Relaxed structures: Cs3Ag3P2

In Cs3Ag3P2, every P atom was replaced by As or Sb. Each began in the structure of Cs3Ag3P2, and the atoms and the lattice relaxed within its symmetry.

Cs3Ag3P2 (R-3m), relaxed in r2SCAN+D3(BJ)-ATM+SOC (our DFT code):
{"group": "R-3m", "cell": {"a": 6.326, "c": 21.514}, "sites": [["Ag", "9d", 0, 0.5, 0.5], ["Cs", "3a", 0, 0, 0], ["Cs", "6c", 0, 0, 0.407], ["P", "6c", 0, 0, 0.242]]}

Cs3Ag3P2 (R-3m), relaxed in LDA (CP2K):
{"group": "R-3m", "cell": {"a": 6.215, "c": 20.988}, "sites": [["Ag", "9d", 0, 0.5, 0.5], ["Cs", "3a", 0, 0, 0], ["Cs", "6c", 0, 0, 0.4083], ["P", "6c", 0, 0, 0.2436]]}

Cs3Ag3As2 (R-3m), relaxed in r2SCAN+D3(BJ)-ATM+SOC (our DFT code):
{"group": "R-3m", "cell": {"a": 6.391, "c": 22.057}, "sites": [["Ag", "9d", 0, 0.5, 0.5], ["As", "6c", 0, 0, 0.2458], ["Cs", "3a", 0, 0, 0], ["Cs", "6c", 0, 0, 0.409]]}

Cs3Ag3As2 (R-3m), relaxed in LDA (CP2K):
{"group": "R-3m", "cell": {"a": 6.24, "c": 21.587}, "sites": [["Ag", "9d", 0, 0.5, 0.5], ["As", "6c", 0, 0, 0.2479], ["Cs", "3a", 0, 0, 0], ["Cs", "6c", 0, 0, 0.4098]]}

Cs3Ag3Sb2 (R-3m), relaxed in PBEsol (our DFT code):
{"group": "R-3m", "cell": {"a": 6.565, "c": 22.904}, "sites": [["Ag", "9d", 0, 0.5, 0.5], ["Cs", "3a", 0, 0, 0], ["Cs", "6c", 0, 0, 0.4138], ["Sb", "6c", 0, 0, 0.2495]]}

Cs3Ag3Sb2 (R-3m), relaxed in r2SCAN+D3(BJ)-ATM+SOC (our DFT code):
{"group": "R-3m", "cell": {"a": 6.632, "c": 23.102}, "sites": [["Ag", "9d", 0, 0.5, 0.5], ["Cs", "3a", 0, 0, 0], ["Cs", "6c", 0, 0, 0.4136], ["Sb", "6c", 0, 0, 0.2492]]}

Cs3Ag3Sb2 (R-3m), relaxed in LDA (CP2K):
{"group": "R-3m", "cell": {"a": 6.469, "c": 22.627}, "sites": [["Ag", "9d", 0, 0.5, 0.5], ["Cs", "3a", 0, 0, 0], ["Cs", "6c", 0, 0, 0.415], ["Sb", "6c", 0, 0, 0.2515]]}

Cs3Ag3As2 (R-3m), held on the lattice of Cs3Ag3P2, relaxed in r2SCAN (our DFT code):
{"group": "R-3m", "cell": {"a": 6.398, "c": 21.568}, "sites": [["Ag", "9d", 0, 0.5, 0.5], ["As", "6c", 0, 0, 0.2469], ["Cs", "3a", 0, 0, 0], ["Cs", "6c", 0, 0, 0.4097]]}

Cs3Ag3As2 (R-3m), held on the lattice of Cs3Ag3P2, relaxed in PBEsol (our DFT code):
{"group": "R-3m", "cell": {"a": 6.271, "c": 21.304}, "sites": [["Ag", "9d", 0, 0.5, 0.5], ["As", "6c", 0, 0, 0.2483], ["Cs", "3a", 0, 0, 0], ["Cs", "6c", 0, 0, 0.4098]]}

Cs3Ag3As2 (R-3m), held on the lattice of Cs3Ag3P2, relaxed in r2SCAN+D3(BJ)-ATM+SOC (our DFT code):
{"group": "R-3m", "cell": {"a": 6.326, "c": 21.514}, "sites": [["Ag", "9d", 0, 0.5, 0.5], ["As", "6c", 0, 0, 0.2478], ["Cs", "3a", 0, 0, 0], ["Cs", "6c", 0, 0, 0.4096]]}

Cs3Ag3As2 (R-3m), held on the lattice of Cs3Ag3P2, relaxed in LDA (CP2K):
{"group": "R-3m", "cell": {"a": 6.215, "c": 20.988}, "sites": [["Ag", "9d", 0, 0.5, 0.5], ["As", "6c", 0, 0, 0.2497], ["Cs", "3a", 0, 0, 0], ["Cs", "6c", 0, 0, 0.4107]]}
